Relaxed crystal structures

CaBeTe2 (I-42d), relaxed in r2SCAN:
{"group": "I-42d", "cell": {"a": 7.085, "c": 9.216}, "sites": [["Ca", "4a", 0, 0, 0], ["Be", "4b", 0, 0, 0.5], ["Te", "8d", 0.3235, 0.25, 0.125]]}

CaBeTe2 (Fdd2), relaxed in r2SCAN:
{"group": "Fdd2", "cell": {"a": 10.59, "b": 9.042, "c": 9.451}, "sites": [["Ca", "8a", 0, 0, 0.035], ["Be", "8a", 0, 0, 0.4418], ["Te", "16b", 0.288, 0.9772, 0.0587]]}

CaBeSe2 (I-42d), relaxed in r2SCAN:
{"group": "I-42d", "cell": {"a": 6.578, "c": 8.19}, "sites": [["Ca", "4a", 0, 0, 0], ["Be", "4b", 0, 0, 0.5], ["Se", "8d", 0.3279, 0.25, 0.125]]}

CaBeSe2 (Fdd2), relaxed in r2SCAN:
{"group": "Fdd2", "cell": {"a": 9.752, "b": 8.379, "c": 8.704}, "sites": [["Ca", "8a", 0, 0, 0.035], ["Be", "8a", 0, 0, 0.4514], ["Se", "16b", 0.2892, 0.9718, 0.0658]]}
